Relaxed structures from a DFT study of a 4-layer stack of MoSe2 in AbA CaC BcB CbC stacking; sites lettered from the bottom, anions in capitals

They can include metastable forms, forms that only their symmetry keeps from distorting, and reference structures, such as a clean host or a free molecule. Many lattices were held, and may come from another functional.

A free-standing sheet (4 Mo and 8 Se atoms), relaxed in r2SCAN+rVV10:
12
Lattice="2.8598 -1.6511 0 2.8598 1.6511 0 0 0 37" pbc="T T F"
Se 0 0 6.981
Mo 1.907 0 8.642
Se 0 0 10.303
Se 3.813 0 13.555
Mo 0 0 15.217
Se 3.813 0 16.877
Se 1.907 0 20.122
Mo 3.813 0 21.783
Se 1.907 0 23.444
Se 3.813 0 26.697
Mo 1.907 0 28.359
Se 3.813 0 30.02

A free-standing sheet (4 Mo and 8 Se atoms), relaxed in rev-vdW-DF2:
12
Lattice="2.8525 -1.6469 0 2.8525 1.6469 0 0 0 38" pbc="T T F"
Se 0 0 7.548
Mo 1.902 0 9.227
Se 0 0 10.906
Se 3.803 0 14.06
Mo 0 0 15.741
Se 3.803 0 17.419
Se 1.902 0 20.575
Mo 3.803 0 22.255
Se 1.902 0 23.935
Se 3.803 0 27.098
Mo 1.902 0 28.779
Se 3.803 0 30.457

A free-standing sheet (4 Mo and 8 Se atoms), relaxed in optB86b-vdW:
12
Lattice="2.8502 -1.6456 0 2.8502 1.6456 0 0 0 38" pbc="T T F"
Se 0 0 7.526
Mo 1.9 0 9.206
Se 0 0 10.886
Se 3.8 0 14.052
Mo 0 0 15.734
Se 3.8 0 17.413
Se 1.9 0 20.582
Mo 3.8 0 22.263
Se 1.9 0 23.944
Se 3.8 0 27.117
Mo 1.9 0 28.799
Se 3.8 0 30.478

A free-standing sheet (4 Mo and 8 Se atoms), relaxed in LDA:
12
Lattice="2.8095 -1.6221 0 2.8095 1.6221 0 0 0 37" pbc="T T F"
Se 0 0 7.279
Mo 1.873 0 8.941
Se 0 0 10.605
Se 3.746 0 13.646
Mo 0 0 15.312
Se 3.746 0 16.974
Se 1.873 0 20.021
Mo 3.746 0 21.686
Se 1.873 0 23.351
Se 3.746 0 26.397
Mo 1.873 0 28.063
Se 3.746 0 29.724
